Relaxed surfaces of Cu6BiO8 (Fm-3m)

Miller indices refer to the conventional cell with roughly a = 9.3 Å. A slab's termination, or an adsorbate's site, needn't be the most stable one. Unless it was free, the lattice is the bulk crystal's, which may come from another functional.

A (110) slab (4 Bi, 24 Cu and 32 O atoms), relaxed in r2SCAN:
60
Lattice="6.5888 0 0 0 9.2725 0 0 0 28.1532" pbc="T T F"
O 3.291 2.436 7.451
O 6.586 1.1 7.734
Cu 4.972 1.966 7.845
Cu 1.611 1.965 7.851
Bi 3.293 4.729 9.036
Cu 6.586 0.074 9.25
O 1.348 3.303 9.173
O 5.237 3.296 9.169
Cu 6.587 4.588 9.311
O 1.313 5.83 9.428
O 5.267 5.822 9.434
O 6.575 8.024 10.55
O 0.013 1.471 10.665
Cu 1.65 2.447 10.847
Cu 4.93 2.418 10.834
Cu 1.602 6.988 10.848
O 3.301 3.47 10.94
Cu 4.984 6.969 10.86
O 3.285 6.091 11.008
Cu 3.293 0.094 12.448
O 1.92 1.436 12.447
Cu 3.291 4.772 12.391
O 4.698 8.044 12.436
Bi 6.587 0.105 12.464
O 4.669 1.434 12.475
O 1.886 8.043 12.455
O 3.283 3.426 13.791
O 3.306 6.085 13.823
Cu 1.664 2.413 14.082
Cu 4.945 2.452 14.065
Cu 1.63 7.049 14.069
Cu 4.938 7.089 14.087
O 6.577 1.449 14.328
O 0.012 8.062 14.36
O 1.408 3.407 15.697
O 5.186 3.408 15.716
Cu 0.001 4.73 15.703
Bi 3.296 4.741 15.687
O 1.375 6.073 15.704
O 5.214 6.071 15.677
Cu 0.003 0.136 15.76
O 0.009 1.455 17.144
O 6.582 8.106 17.212
Cu 4.899 2.332 17.291
Cu 1.692 2.352 17.303
Cu 1.644 7.082 17.305
Cu 4.953 7.054 17.319
O 3.282 6.106 17.487
O 3.308 3.387 17.602
O 1.981 1.193 18.722
O 4.616 1.184 18.715
Cu 3.296 9.222 18.841
Cu 3.297 4.709 18.902
O 1.946 7.938 18.981
O 4.647 7.931 18.985
Bi 0.001 0.093 19.115
Cu 1.684 6.6 20.302
Cu 4.911 6.601 20.308
O 3.297 5.735 20.417
O 0.003 7.067 20.703

A (110) slab with O added as an adsorbate (4 Bi, 24 Cu and 33 O atoms, net moment 0.8 μB), relaxed in r2SCAN with the first 32 atoms held:
61
Lattice="6.5888 0 0 0 9.2725 0 0 0 28.1532" pbc="T T F"
O 3.291 2.436 6.201
O 6.586 1.1 6.484
Cu 1.611 1.965 6.601
Cu 4.972 1.966 6.595
Bi 3.293 4.729 7.786
O 1.348 3.303 7.923
O 5.237 3.296 7.919
Cu 6.586 0.074 8
Cu 6.587 4.588 8.061
O 1.313 5.83 8.178
O 5.267 5.822 8.184
O 6.575 8.024 9.3
O 0.013 1.471 9.415
Cu 1.65 2.447 9.597
Cu 4.93 2.418 9.584
Cu 1.602 6.988 9.598
Cu 4.984 6.969 9.61
O 3.301 3.47 9.69
O 3.285 6.091 9.758
Cu 3.291 4.772 11.141
Cu 3.293 0.094 11.198
Bi 6.587 0.105 11.214
O 1.92 1.436 11.197
O 4.669 1.434 11.225
O 1.886 8.043 11.205
O 4.698 8.044 11.186
O 3.283 3.426 12.541
O 3.306 6.085 12.573
Cu 1.664 2.413 12.832
Cu 4.945 2.452 12.815
Cu 1.63 7.049 12.819
Cu 4.938 7.089 12.837
O 6.576 1.452 13.071
O 0.013 8.065 13.101
O 1.414 3.404 14.436
Cu 0.008 4.701 14.443
O 1.369 6.042 14.425
O 5.243 6.03 14.371
Cu 0.008 0.136 14.503
O 5.171 3.407 14.462
Bi 3.294 4.75 14.46
O 6.588 1.441 15.884
O 0.022 8.104 15.931
Cu 1.659 2.338 16.046
Cu 4.898 2.326 16.037
Cu 1.677 7.094 16.013
Cu 4.97 7.085 15.964
O 3.328 6.184 16.087
O 3.282 3.334 16.279
O 1.961 1.229 17.5
O 4.607 1.233 17.491
Cu 3.284 0.003 17.554
O 4.611 7.99 17.6
O 1.981 7.979 17.703
Cu 2.991 4.382 17.794
Bi 0.011 0.034 17.875
O 1.178 4.633 18.121
Cu 1.572 6.322 18.677
Cu 4.849 6.517 18.788
O 6.55 7.022 18.995
O 3.276 5.701 19.071

A (110) slab with O added as an adsorbate (4 Bi, 24 Cu and 33 O atoms, net moment 1.2 μB), relaxed in r2SCAN with the first 32 atoms held:
61
Lattice="6.5888 0 0 0 9.2725 0 0 0 28.1532" pbc="T T F"
O 3.291 2.436 6.201
O 6.586 1.1 6.484
Cu 1.611 1.965 6.601
Cu 4.972 1.966 6.595
Bi 3.293 4.729 7.786
O 1.348 3.303 7.923
O 5.237 3.296 7.919
Cu 6.586 0.074 8
Cu 6.587 4.588 8.061
O 1.313 5.83 8.178
O 5.267 5.822 8.184
O 6.575 8.024 9.3
O 0.013 1.471 9.415
Cu 1.65 2.447 9.597
Cu 4.93 2.418 9.584
Cu 1.602 6.988 9.598
Cu 4.984 6.969 9.61
O 3.301 3.47 9.69
O 3.285 6.091 9.758
Cu 3.291 4.772 11.141
Cu 3.293 0.094 11.198
Bi 6.587 0.105 11.214
O 1.92 1.436 11.197
O 4.669 1.434 11.225
O 1.886 8.043 11.205
O 4.698 8.044 11.186
O 3.283 3.426 12.541
O 3.306 6.085 12.573
Cu 1.664 2.413 12.832
Cu 4.945 2.452 12.815
Cu 1.63 7.049 12.819
Cu 4.938 7.089 12.837
O 6.576 1.443 13.08
O 0.012 8.05 13.106
O 1.393 3.42 14.433
Bi 3.296 4.753 14.435
Cu 0.004 0.112 14.5
O 5.191 3.433 14.453
Cu 0.001 4.755 14.459
O 1.385 6.089 14.476
O 5.206 6.103 14.457
O 0.002 1.453 15.87
Cu 1.695 2.312 15.997
Cu 4.886 2.316 15.996
O 6.584 8.104 15.986
Cu 1.645 7.031 16.137
Cu 4.966 7.03 16.131
O 3.273 3.333 16.322
O 3.308 6.06 16.295
O 1.981 1.083 17.36
O 4.6 1.1 17.371
Cu 3.226 4.618 17.638
Cu 3.304 9.109 17.608
Bi 6.578 0.159 17.793
O 4.695 7.844 17.846
O 1.911 7.813 17.869
O 3.145 5.54 19.202
Cu 1.588 6.526 19.165
Cu 4.712 6.461 19.164
O 6.422 6.897 19.791
O 0.418 5.749 20.373

A (110) slab with O2H added as an adsorbate (4 Bi, 24 Cu, 1 H and 34 O atoms, net moment 0.8 μB), relaxed in r2SCAN with the first 32 atoms held:
63
Lattice="6.5888 0 0 0 9.2725 0 0 0 28.1532" pbc="T T F"
O 3.291 2.436 6.201
O 6.586 1.1 6.484
Cu 1.611 1.965 6.601
Cu 4.972 1.966 6.595
Bi 3.293 4.729 7.786
O 1.348 3.303 7.923
O 5.237 3.296 7.919
Cu 6.586 0.074 8
Cu 6.587 4.588 8.061
O 1.313 5.83 8.178
O 5.267 5.822 8.184
O 6.575 8.024 9.3
O 0.013 1.471 9.415
Cu 1.65 2.447 9.597
Cu 4.93 2.418 9.584
Cu 1.602 6.988 9.598
Cu 4.984 6.969 9.61
O 3.301 3.47 9.69
O 3.285 6.091 9.758
Cu 3.291 4.772 11.141
Cu 3.293 0.094 11.198
Bi 6.587 0.105 11.214
O 1.92 1.436 11.197
O 4.669 1.434 11.225
O 1.886 8.043 11.205
O 4.698 8.044 11.186
O 3.283 3.426 12.541
O 3.306 6.085 12.573
Cu 1.664 2.413 12.832
Cu 4.945 2.452 12.815
Cu 1.63 7.049 12.819
Cu 4.938 7.089 12.837
O 6.578 1.445 13.077
O 0.009 8.057 13.106
O 1.401 3.423 14.437
O 5.203 3.422 14.443
Bi 3.295 4.746 14.442
O 1.376 6.08 14.449
Cu 0.003 0.128 14.514
Cu 6.585 4.75 14.45
O 5.191 6.09 14.454
O 0.047 1.439 15.886
Cu 4.955 2.359 16.037
Cu 1.646 7.121 16.028
O 6.555 8.107 15.961
Cu 1.693 2.386 16.063
Cu 4.923 7.081 16.108
O 3.331 3.381 16.284
O 3.246 6.081 16.274
Cu 3.343 0.136 17.623
O 2.013 1.368 17.571
O 4.689 1.387 17.627
O 2.016 8.117 17.604
Cu 3.389 4.679 17.658
O 4.631 8.041 17.751
Bi 0.042 0.085 17.915
H 4.809 2.867 18.521
O 5.676 4.633 18.842
Cu 5.043 6.479 18.86
Cu 1.76 6.732 18.905
O 4.555 3.715 18.993
O 3.307 5.88 19.071
O 0.069 7.243 19.125

A (110) slab with O2H added as an adsorbate (4 Bi, 24 Cu, 1 H and 34 O atoms, net moment 0.2 μB), relaxed in r2SCAN with the first 32 atoms held:
63
Lattice="6.5888 0 0 0 9.2725 0 0 0 28.1532" pbc="T T F"
O 3.291 2.436 6.201
O 6.586 1.1 6.484
Cu 1.611 1.965 6.601
Cu 4.972 1.966 6.595
Bi 3.293 4.729 7.786
O 1.348 3.303 7.923
O 5.237 3.296 7.919
Cu 6.586 0.074 8
Cu 6.587 4.588 8.061
O 1.313 5.83 8.178
O 5.267 5.822 8.184
O 6.575 8.024 9.3
O 0.013 1.471 9.415
Cu 1.65 2.447 9.597
Cu 4.93 2.418 9.584
Cu 1.602 6.988 9.598
Cu 4.984 6.969 9.61
O 3.301 3.47 9.69
O 3.285 6.091 9.758
Cu 3.291 4.772 11.141
Cu 3.293 0.094 11.198
Bi 6.587 0.105 11.214
O 1.92 1.436 11.197
O 4.669 1.434 11.225
O 1.886 8.043 11.205
O 4.698 8.044 11.186
O 3.283 3.426 12.541
O 3.306 6.085 12.573
Cu 1.664 2.413 12.832
Cu 4.945 2.452 12.815
Cu 1.63 7.049 12.819
Cu 4.938 7.089 12.837
O 6.576 1.448 13.071
O 0.013 8.059 13.103
O 1.4 3.42 14.426
Bi 3.298 4.747 14.441
O 5.218 6.064 14.411
Cu 0.007 0.133 14.507
O 5.173 3.422 14.457
Cu 0.004 4.733 14.456
O 1.394 6.069 14.458
O 6.587 1.453 15.865
O 0.023 8.103 15.948
Cu 1.652 2.373 16.045
Cu 4.897 2.36 16.046
Cu 4.971 7.078 16.032
Cu 1.691 7.112 16.053
O 3.325 6.104 16.219
O 3.258 3.388 16.298
O 1.96 1.294 17.513
Cu 3.299 0.083 17.57
O 4.625 1.327 17.551
O 4.626 8.059 17.622
O 0.128 4.227 17.731
Cu 3.081 4.68 17.655
O 1.997 8.03 17.704
Bi 0.022 0.058 17.897
H 6.267 3.57 18.286
O 1.263 4.555 18.576
Cu 1.594 6.52 18.9
Cu 4.864 6.706 18.943
O 3.321 5.802 19.111
O 6.551 7.273 19.19

A (110) slab with O2H added as an adsorbate (4 Bi, 24 Cu, 1 H and 34 O atoms, net moment 2.1 μB), relaxed in r2SCAN with the first 32 atoms held:
63
Lattice="6.5888 0 0 0 9.2725 0 0 0 28.1532" pbc="T T F"
O 3.291 2.436 6.201
O 6.586 1.1 6.484
Cu 1.611 1.965 6.601
Cu 4.972 1.966 6.595
Bi 3.293 4.729 7.786
O 1.348 3.303 7.923
O 5.237 3.296 7.919
Cu 6.586 0.074 8
Cu 6.587 4.588 8.061
O 1.313 5.83 8.178
O 5.267 5.822 8.184
O 6.575 8.024 9.3
O 0.013 1.471 9.415
Cu 1.65 2.447 9.597
Cu 4.93 2.418 9.584
Cu 1.602 6.988 9.598
Cu 4.984 6.969 9.61
O 3.301 3.47 9.69
O 3.285 6.091 9.758
Cu 3.291 4.772 11.141
Cu 3.293 0.094 11.198
Bi 6.587 0.105 11.214
O 1.92 1.436 11.197
O 4.669 1.434 11.225
O 1.886 8.043 11.205
O 4.698 8.044 11.186
O 3.283 3.426 12.541
O 3.306 6.085 12.573
Cu 1.664 2.413 12.832
Cu 4.945 2.452 12.815
Cu 1.63 7.049 12.819
Cu 4.938 7.089 12.837
O 6.575 1.446 13.078
O 0.013 8.059 13.11
O 1.393 3.415 14.431
Bi 3.294 4.74 14.432
O 5.22 6.084 14.429
Cu 0.006 0.131 14.516
O 5.188 3.427 14.458
Cu 0.007 4.746 14.453
O 1.394 6.084 14.48
O 6.576 1.451 15.885
Cu 4.894 2.359 16.047
Cu 4.972 7.087 16.043
O 0.026 8.11 15.978
Cu 1.654 2.357 16.054
Cu 1.675 7.081 16.111
O 3.262 3.383 16.3
O 3.342 6.093 16.26
O 1.956 1.258 17.538
O 4.58 1.275 17.517
Cu 3.274 0.029 17.604
Cu 3.179 4.7 17.622
O 4.614 8.025 17.649
O 1.953 7.975 17.795
Bi 6.567 0.105 17.902
O 1.423 3.836 18.683
Cu 1.532 6.536 18.965
Cu 4.847 6.69 18.994
O 3.256 5.808 19.077
O 6.515 7.323 19.264
H 1.795 3.305 19.405
O 0.722 4.892 19.359

A (110) slab with O2H added as an adsorbate (4 Bi, 24 Cu, 1 H and 34 O atoms, net moment 1.9 μB), relaxed in r2SCAN with the first 32 atoms held:
63
Lattice="6.5888 0 0 0 9.2725 0 0 0 28.1532" pbc="T T F"
O 3.291 2.436 6.201
O 6.586 1.1 6.484
Cu 1.611 1.965 6.601
Cu 4.972 1.966 6.595
Bi 3.293 4.729 7.786
O 1.348 3.303 7.923
O 5.237 3.296 7.919
Cu 6.586 0.074 8
Cu 6.587 4.588 8.061
O 1.313 5.83 8.178
O 5.267 5.822 8.184
O 6.575 8.024 9.3
O 0.013 1.471 9.415
Cu 1.65 2.447 9.597
Cu 4.93 2.418 9.584
Cu 1.602 6.988 9.598
Cu 4.984 6.969 9.61
O 3.301 3.47 9.69
O 3.285 6.091 9.758
Cu 3.291 4.772 11.141
Cu 3.293 0.094 11.198
Bi 6.587 0.105 11.214
O 1.92 1.436 11.197
O 4.669 1.434 11.225
O 1.886 8.043 11.205
O 4.698 8.044 11.186
O 3.283 3.426 12.541
O 3.306 6.085 12.573
Cu 1.664 2.413 12.832
Cu 4.945 2.452 12.815
Cu 1.63 7.049 12.819
Cu 4.938 7.089 12.837
O 6.575 1.447 13.074
O 0.013 8.058 13.105
O 1.392 3.421 14.42
Bi 3.295 4.745 14.439
O 5.218 6.07 14.413
Cu 0.006 0.13 14.508
O 5.174 3.426 14.459
Cu 0.004 4.739 14.453
O 1.399 6.069 14.465
O 6.571 1.448 15.871
Cu 1.636 2.373 16.042
Cu 4.975 7.092 16.022
O 0.037 8.102 15.951
Cu 4.896 2.372 16.062
Cu 1.699 7.102 16.07
O 3.348 6.096 16.229
O 3.243 3.383 16.279
O 1.952 1.302 17.521
Cu 3.296 0.098 17.579
O 4.619 1.348 17.575
O 4.624 8.074 17.608
Cu 3.111 4.657 17.651
O 2.001 8.033 17.721
O 0.065 4.214 17.83
Bi 0.019 0.069 17.898
H 6.236 3.576 18.429
O 1.24 4.573 18.601
Cu 1.581 6.509 18.873
Cu 4.858 6.694 18.911
O 3.314 5.799 19.078
O 6.543 7.251 19.164

A (110) slab (4 Bi, 24 Cu and 32 O atoms, net moment 1.2 μB), relaxed in r2SCAN with the first 32 atoms held:
60
Lattice="6.5888 0 0 0 9.2725 0 0 0 28.1532" pbc="T T F"
O 3.291 2.436 6.201
O 6.586 1.1 6.484
Cu 1.611 1.965 6.601
Cu 4.972 1.966 6.595
Bi 3.293 4.729 7.786
O 1.348 3.303 7.923
O 5.237 3.296 7.919
Cu 6.586 0.074 8
Cu 6.587 4.588 8.061
O 1.313 5.83 8.178
O 5.267 5.822 8.184
O 6.575 8.024 9.3
O 0.013 1.471 9.415
Cu 1.65 2.447 9.597
Cu 4.93 2.418 9.584
Cu 1.602 6.988 9.598
Cu 4.984 6.969 9.61
O 3.301 3.47 9.69
O 3.285 6.091 9.758
Cu 3.291 4.772 11.141
Cu 3.293 0.094 11.198
Bi 6.587 0.105 11.214
O 1.92 1.436 11.197
O 4.669 1.434 11.225
O 1.886 8.043 11.205
O 4.698 8.044 11.186
O 3.283 3.426 12.541
O 3.306 6.085 12.573
Cu 1.664 2.413 12.832
Cu 4.945 2.452 12.815
Cu 1.63 7.049 12.819
Cu 4.938 7.089 12.837
O 6.576 1.448 13.082
O 0.012 8.06 13.112
O 1.402 3.403 14.447
Bi 3.296 4.742 14.436
O 5.219 6.083 14.435
Cu 0.004 0.131 14.509
O 5.186 3.412 14.469
Cu 0.002 4.732 14.456
O 1.379 6.072 14.463
O 0.005 1.452 15.897
Cu 1.69 2.34 16.043
Cu 4.894 2.337 16.045
O 0.003 8.107 15.968
Cu 1.654 7.064 16.084
Cu 4.969 7.06 16.072
O 3.316 6.096 16.256
O 3.278 3.379 16.362
O 1.982 1.17 17.453
O 4.614 1.169 17.46
Cu 3.296 4.714 17.646
Cu 3.299 9.197 17.6
Bi 0 0.111 17.849
O 1.941 7.915 17.766
O 4.659 7.914 17.751
Cu 1.677 6.586 19.083
Cu 4.914 6.582 19.078
O 3.295 5.721 19.167
O 0.003 6.948 19.551
